Relaxed structures from a DFT study of these cases:
- an O vacancy with added N near the interface of amorphous HfO2 on amorphous InGa3Zn2O8
- an O vacancy near the interface of amorphous HfO2 on amorphous InGa3Zn2O8

They can include metastable forms and reference structures, such as a clean host or a free molecule. Learned potentials proposed many of the starting structures, and made any amorphous part.

A periodic cell (Ga30Hf40In10NO159Zn20, charge -1), relaxed in HSE06:
260
Lattice="11 0 0 0 11 0 0 0 25.96" pbc="T T T"
O 6.24 8.4 0.026
Ga 0.855 4.852 0.158
O 0.634 1.347 0.405
Ga 1.791 9.367 0.564
O 4.494 5.755 0.743
O 4.286 10.99 0.676
O 10.264 5.85 0.935
O 0.462 8.11 0.854
O 3.421 8.46 0.915
Zn 4.761 1.894 0.99
In 9.757 2.437 1.112
O 7.707 9.963 1.299
O 1.813 5.514 1.649
Zn 7.291 0.849 1.692
O 7.176 5.849 1.703
Zn 7.065 7.965 1.781
In 9.777 9.799 1.828
O 1.044 10.376 1.96
Ga 1.406 1.291 2.149
O 6.212 2.622 2.144
Zn 5.69 4.58 2.065
Ga 4.494 9.771 2.096
O 3.153 2.03 2.195
Ga 0.501 6.773 2.253
O 0.591 3.024 2.412
O 8.999 7.779 2.356
O 9.35 0.851 2.479
Ga 8.888 5.618 2.531
In 3.458 6.763 2.451
O 8.906 3.73 2.554
Zn 2.606 3.849 2.696
O 5.212 8.077 2.863
O 5.776 0.05 2.986
O 1.715 7.843 3.14
O 4.218 4.908 3.368
O 10.591 5.795 3.541
O 3.342 10.164 3.482
Zn 7.542 2.886 3.611
Zn 4.05 1.009 3.712
Ga 1.509 9.649 3.731
Ga 0.154 4.072 3.898
O 10.294 9.631 3.974
O 1.174 0.75 4.09
O 8.189 6.042 4.3
In 10.091 0.785 4.507
In 9.044 7.952 4.498
Ga 6.749 10.646 4.468
O 1.89 4.288 4.565
Ga 5.44 7.869 4.712
O 7.091 8.879 4.681
O 3.479 6.899 4.878
O 8.034 0.945 4.952
O 10.249 2.961 5.045
O 6.605 3.566 5.095
Ga 3.46 5.053 5.159
O 3.687 1.952 5.29
Ga 7.226 5.187 5.564
O 1.611 9.29 5.582
O 5.907 6.434 5.718
O 5.874 0.231 5.974
In 1.91 1.231 6.031
Ga 2.766 8.022 6.125
Zn 5.072 2.899 6.183
O 4.578 8.687 6.332
O 9.739 7.889 6.447
O 10.812 0.318 6.557
Zn 0.02 9.31 6.694
Ga 7.459 1.083 6.772
Ga 10.456 3.393 6.814
O 4.077 4.528 6.829
Ga 4.752 10.367 7.113
O 1.057 2.623 7.327
O 10.563 5.138 7.296
O 7.968 5.175 7.274
Zn 5.676 7.234 7.414
O 3.035 10.984 7.384
O 6.34 2.312 7.572
O 9.104 2.318 7.585
Ga 9.142 6.604 7.623
O 2.061 7.42 7.703
O 8.328 10.752 7.793
Ga 9.933 0.64 8.207
O 7.424 7.643 8.219
Zn 0.936 5.891 8.305
O 5.806 10.387 8.594
In 7.699 3.599 8.694
O 0.423 9.809 8.655
Ga 4.212 4.667 8.773
O 4.564 6.662 8.882
Ga 7.467 9.404 8.861
Ga 2.219 10.328 8.91
Zn 1.801 2.655 9.026
O 3.796 2.862 9.133
Zn 5.5 1.524 9.183
O 10.217 6.893 9.209
Ga 2.875 7.384 9.435
O 6.018 4.638 9.536
O 2.401 5.449 9.591
O 3.487 9.173 9.577
O 1.98 0.773 9.967
O 9.93 0.993 10.037
Ga 10.748 8.705 10.024
O 7.195 2.048 10.106
O 8.966 9.312 10.126
In 6.342 6.632 10.182
O 8.867 4.158 10.443
O 6.449 8.825 10.478
O 1.371 7.834 10.564
Ga 9.579 5.861 10.681
Ga 4.889 9.871 10.688
O 4.846 0.689 10.761
O 1.183 3.126 10.78
Ga 8.328 0.916 11.012
O 8.162 6.847 11.15
Zn 0.522 0.475 11.156
In 3.349 2.002 11.192
Ga 1.88 4.803 11.446
Zn 7.294 3.467 11.613
O 3.586 4.023 11.668
O 10.998 5.287 11.659
Ga 7.984 8.784 11.689
O 0.145 9.631 11.81
O 5.137 6.672 11.87
In 10.331 3.125 12.038
O 7.72 10.661 12.201
O 4.554 9.372 12.402
O 8.408 2.07 12.496
Ga 4.764 5.061 12.527
Ga 1.189 8.035 12.456
O 2.156 6.335 12.783
O 2.891 0.986 12.935
O 0.07 1.298 12.86
O 6.229 4.084 13.004
Zn 5.736 8.055 13.204
O 1.335 3.773 13.341
O 10.617 7.431 13.255
O 7.646 8.2 13.373
Zn 10.421 10.36 13.469
Zn 3.475 10.229 13.635
O 9.732 4.159 13.769
Hf 0.218 5.57 13.856
O 2.139 8.628 14.032
Hf 7.459 0.8 14.101
Hf 1.663 2.013 14.099
O 4.286 5.255 14.349
Zn 8.887 7.329 14.565
O 5.773 2.009 14.735
Hf 3.19 6.945 14.699
O 8.941 10.659 14.722
O 4.947 7.939 14.966
Hf 5.649 3.986 15.079
O 0.486 10.679 15.079
O 8.533 2.105 15.315
O 1.668 5.73 15.342
O 6.138 10.612 15.29
O 3.146 2.527 15.497
O 3.286 10.627 15.523
O 7.227 5.049 15.615
N 10.014 5.995 15.569
O 0.561 2.066 15.789
Hf 9.093 4.171 15.764
Hf 9.975 0.833 16.093
Hf 4.635 0.973 16.127
O 7.916 7.919 16.18
Hf 1.591 9.439 16.175
Hf 6.154 8.858 16.449
O 2.773 7.725 16.593
O 0.025 8.131 16.773
O 10.923 4.04 17.013
Hf 0.547 6.152 16.981
O 5.37 3.94 17.07
Hf 1.858 2.965 17.172
O 10.055 10.379 17.514
O 5.965 1.205 17.638
O 5.475 7.187 17.581
O 8.42 4.258 17.715
Hf 9.128 8.48 17.736
Hf 6.832 5.608 17.81
O 3.503 1.837 17.89
O 9.547 1.812 17.886
O 4.926 9.727 17.937
O 7.47 9.673 17.947
O 2.147 10.103 17.913
O 2.138 4.798 18.001
Hf 3.679 8.083 18.445
O 1.07 1.792 18.615
O 8.227 6.83 18.692
Hf 5.274 2.823 18.822
Hf 10.039 3.632 18.873
O 10.746 5.753 18.896
O 1.677 7.549 19.047
Hf 6.398 10.921 19.224
Hf 10.054 0.407 19.259
Hf 2.668 0.488 19.332
O 6.081 4.74 19.444
O 3.827 6.415 19.645
O 10.111 8.427 19.562
O 6.909 2.091 19.825
Hf 1.759 5.629 19.874
O 4.623 0.938 20.009
O 3.275 9.431 20.114
O 8.345 10.806 20.139
O 0.762 10.78 20.189
O 0.708 3.909 20.337
O 8.857 4.516 20.273
O 4.175 3.432 20.44
Hf 9.447 6.494 20.432
O 9.858 2.074 20.453
Hf 0.943 8.766 20.522
O 6.128 9.739 20.939
O 2.362 1.584 21.161
Hf 4.712 5.321 21.165
Hf 7.587 3.279 21.281
O 0.379 6.79 21.279
O 8.049 7.678 21.338
Hf 0.559 2.291 21.503
O 2.636 5.597 21.721
Hf 8.082 9.623 21.807
Hf 4.364 9.051 21.873
O 10.241 9.469 21.946
Hf 4.207 2.002 21.998
O 6.607 4.913 21.991
O 5.265 7.178 22.009
O 2.271 8.436 22.152
O 6.213 2.158 22.528
O 9.101 5.707 22.506
O 4.242 10.965 22.547
O 8.686 2.791 22.923
O 4.209 3.966 22.899
Hf 7.207 6.679 22.946
O 0.476 3.449 23.127
Hf 1.618 6.761 23.051
O 0.411 0.928 23.243
O 7.12 8.726 23.468
O 8.643 10.743 23.5
Hf 10.639 10.15 23.739
Hf 9.67 4.335 23.831
O 3.165 1.708 24.041
O 0.335 8.213 23.98
O 4.243 8.924 24.029
Hf 7.097 2.224 24.412
O 3.081 6.35 24.406
O 0.287 5.789 24.495
O 5.765 5.969 24.474
Hf 3.926 10.863 24.573
O 6.083 0.323 24.726
Hf 1.265 2.16 24.669
Hf 4.123 4.483 24.769
O 8.417 6.719 24.754
O 8.013 3.986 24.993
O 1.926 10.317 24.982
Hf 7.478 9.923 25.131
O 5.413 3.023 25.413
Hf 10.179 7.36 25.384
Hf 4.601 7.454 25.358
O 10.661 3.494 25.528
O 2.314 3.82 25.464
O 9.589 9.424 25.5
Zn 7.216 5.525 25.792
O 8.218 1.364 25.912

A periodic cell (Ga30Hf40In10O160Zn20), relaxed in r2SCAN:
260
Lattice="11 0 0 0 11 0 0 0 25.96" pbc="T T T"
O 0.575 1.313 0.44
Ga 1.833 9.314 0.58
O 4.556 5.611 0.686
O 4.375 10.907 0.664
Ga 0.932 4.405 0.76
O 10.341 5.755 0.911
O 0.356 8.204 0.867
O 3.46 8.368 0.88
Zn 4.829 1.811 1.042
In 9.599 2.377 1.003
O 7.756 9.821 1.251
O 1.856 5.738 1.605
O 7.248 5.825 1.638
Zn 7.325 0.698 1.726
Zn 7.126 7.894 1.772
In 9.852 9.726 1.799
O 1.199 10.397 1.959
Ga 1.464 1.334 2.117
O 6.241 2.608 2.145
Zn 5.778 4.563 2.079
Ga 4.547 9.687 2.085
Ga 0.493 6.862 2.243
O 3.256 1.919 2.254
O 0.748 3.222 2.293
O 9.35 0.796 2.41
O 9.081 7.716 2.36
O 8.906 3.677 2.509
Ga 8.936 5.564 2.542
In 3.462 6.708 2.501
O 5.296 8.018 2.807
O 5.862 10.98 2.979
O 1.71 7.897 3.16
Zn 3.198 3.381 3.494
O 4.408 4.973 3.497
O 10.636 5.816 3.535
O 3.451 10.039 3.549
Zn 7.565 2.837 3.619
Ga 1.538 9.68 3.729
Zn 4.17 0.812 3.812
Ga 0.415 4.19 3.896
O 1.216 0.876 4.015
O 10.373 9.668 3.951
O 8.181 6.062 4.267
In 10.129 0.853 4.446
In 9.104 7.964 4.487
Ga 6.834 10.667 4.51
O 2.075 4.461 4.694
Ga 5.449 7.943 4.695
O 7.127 8.892 4.745
O 8.061 1.065 4.878
O 3.509 7.118 4.866
O 10.444 3.046 4.97
O 3.684 2.112 5.123
O 6.652 3.563 5.126
Ga 3.673 5.327 5.304
Ga 7.204 5.234 5.527
O 1.669 9.514 5.62
O 5.809 6.434 5.701
O 5.879 0.386 5.931
In 1.898 1.294 6.024
Zn 5.059 2.978 6.185
Ga 2.825 8.238 6.162
O 4.658 8.803 6.403
O 10.828 0.444 6.519
O 9.762 8.029 6.45
Ga 7.497 1.318 6.706
Ga 10.524 3.534 6.744
Zn 0.026 9.455 6.688
O 4.131 4.61 6.947
Ga 4.824 10.507 7.138
O 10.591 5.302 7.2
O 1.089 2.737 7.347
O 7.908 5.363 7.252
O 3.124 0.187 7.434
Zn 5.737 7.317 7.409
O 9.105 2.471 7.455
O 6.316 2.457 7.592
Ga 9.178 6.709 7.589
O 2.128 7.583 7.734
O 8.331 10.937 7.724
Ga 9.943 0.822 8.171
Zn 0.985 6.034 8.213
O 7.417 7.791 8.289
In 7.759 3.753 8.623
O 0.483 9.974 8.657
O 5.813 10.576 8.669
Ga 7.484 9.61 8.809
Ga 4.244 4.812 8.865
Ga 2.276 10.507 8.941
Zn 1.88 2.773 9.018
O 4.637 6.768 8.952
Zn 5.478 1.644 9.197
O 10.27 7.072 9.16
O 3.847 3.027 9.27
Ga 2.909 7.562 9.476
O 2.424 5.644 9.609
O 3.512 9.344 9.723
O 6.118 4.734 9.812
Ga 10.771 8.812 9.945
O 1.974 0.925 10.039
O 9.998 1.279 10.011
O 7.228 2.161 10.048
O 9.17 4.395 10.042
O 8.995 9.49 10.014
In 6.415 6.832 10.221
Ga 9.62 6.062 10.629
O 1.363 7.957 10.633
O 6.448 9.013 10.566
O 1.331 3.369 10.799
Ga 4.917 10.105 10.785
O 4.864 0.93 10.882
Ga 8.464 1.335 11.107
Zn 0.495 0.454 11.155
In 3.286 2.178 11.324
Zn 6.805 3.6 11.341
O 8.253 7.068 11.293
Ga 1.892 5.129 11.396
In 10.413 3.328 11.616
Ga 8.065 8.993 11.579
O 10.959 5.479 11.744
O 3.512 4.212 11.872
O 10.962 9.638 11.868
O 5.28 6.737 12.004
O 7.97 10.921 12.133
O 8.452 2.886 12.299
Ga 1.006 8.104 12.527
O 4.705 9.788 12.611
O 10.741 1.334 12.701
Ga 4.796 5.164 12.706
O 2.042 6.443 12.85
O 2.546 1.109 12.966
O 6.084 3.878 13.161
Zn 5.614 8.211 13.214
O 7.526 8.738 13.378
Zn 10.27 10.461 13.497
O 0.44 3.681 13.564
O 10.525 7.531 13.588
Zn 3.23 10.399 13.633
O 8.869 5.296 13.813
O 2.022 8.783 14.014
Hf 10.992 5.591 14.086
Hf 7.35 10.924 14.092
Hf 1.193 1.938 14.188
Zn 8.634 7.307 14.244
Hf 7.858 3.699 14.318
O 4.127 5.331 14.408
O 8.228 1.649 14.624
Hf 3.046 7.055 14.691
O 0.391 0.15 15.004
O 5.343 1.734 14.998
O 4.904 7.84 14.981
O 8.951 10.316 15.004
O 2.754 2.82 15.239
Hf 4.704 3.603 15.305
O 1.663 5.743 15.353
O 6.029 10.207 15.386
O 2.98 10.694 15.585
O 6.573 4.526 15.752
O 10.278 5.709 15.952
Hf 9.681 1.162 16.126
O 7.869 7.486 16.122
O 0.375 2.355 16.162
O 8.835 3.261 16.151
Hf 1.248 9.697 16.278
Hf 4.688 0.388 16.366
Hf 6.112 8.493 16.52
O 2.594 7.764 16.627
O 10.937 8.133 16.611
Hf 0.74 6.303 17.061
Hf 2.13 2.8 17.207
O 4.255 3.59 17.203
O 8.812 4.081 17.337
O 10.269 10.468 17.271
Hf 7.138 5.537 17.498
Hf 9.144 8.479 17.593
O 6.061 1.089 17.711
O 5.459 6.964 17.655
O 4.759 9.572 17.696
O 3.437 1.356 17.857
O 7.463 9.568 17.875
O 9.338 1.622 18.046
O 1.796 4.587 17.986
O 1.877 10.027 18.082
Hf 3.607 7.914 18.441
O 8.421 6.775 18.588
O 0.986 1.787 18.698
Hf 5.292 2.692 18.806
O 6.296 4.422 18.79
O 10.73 5.562 18.817
Hf 10.228 3.33 18.866
O 1.597 7.397 18.988
Hf 10.185 0.134 19.232
O 10.189 8.851 19.321
Hf 6.555 10.931 19.362
Hf 2.696 0.334 19.472
O 3.701 6.18 19.638
O 6.957 1.951 19.925
O 8.797 4.235 19.928
Hf 1.638 5.487 19.934
O 4.679 0.819 20.034
O 3.335 9.293 20.045
O 8.424 10.688 20.174
O 4.321 3.382 20.435
Hf 9.407 6.134 20.363
O 0.827 10.771 20.445
O 9.889 1.874 20.468
O 0.6 3.808 20.452
Hf 0.91 8.686 20.513
O 6.177 9.618 20.941
O 2.436 1.626 21.124
O 0.275 6.715 21.164
Hf 7.694 3.159 21.341
Hf 4.526 5.236 21.318
O 8.155 7.464 21.26
Hf 0.555 2.059 21.558
O 6.521 4.803 21.717
O 2.494 5.421 21.773
Hf 8.146 9.423 21.794
Hf 4.373 8.959 21.887
O 5.239 7.077 21.977
O 10.309 9.206 21.958
Hf 4.24 1.944 22.061
O 2.288 8.298 22.055
O 8.948 5.223 22.247
O 6.226 2.112 22.529
O 4.203 10.879 22.511
Hf 7.203 6.48 22.851
O 8.693 2.618 23.01
O 4.171 3.904 22.95
Hf 1.625 6.667 23.126
O 0.456 3.262 23.163
O 0.447 0.763 23.262
O 7.189 8.505 23.413
O 8.673 10.594 23.404
Hf 10.67 9.985 23.738
Hf 9.681 4.247 23.902
O 3.193 1.644 24.021
O 4.252 8.825 24.01
O 0.561 8.17 24.123
O 0.151 5.726 24.182
Hf 7.103 2.068 24.417
O 5.828 5.837 24.399
O 3.118 6.234 24.379
O 8.563 6.348 24.539
O 6.089 0.176 24.607
Hf 3.949 10.784 24.577
Hf 1.273 2.067 24.692
Hf 4.1 4.345 24.898
O 1.97 10.325 25.022
Hf 7.502 9.793 25.092
O 8.081 3.761 25.155
Hf 10.248 7.159 25.343
Hf 4.644 7.338 25.35
O 9.522 9.177 25.335
O 5.427 2.88 25.39
O 10.72 3.458 25.562
O 2.338 3.657 25.618
O 8.203 1.096 25.849
Zn 7.244 5.391 25.752
O 6.312 8.249 25.906
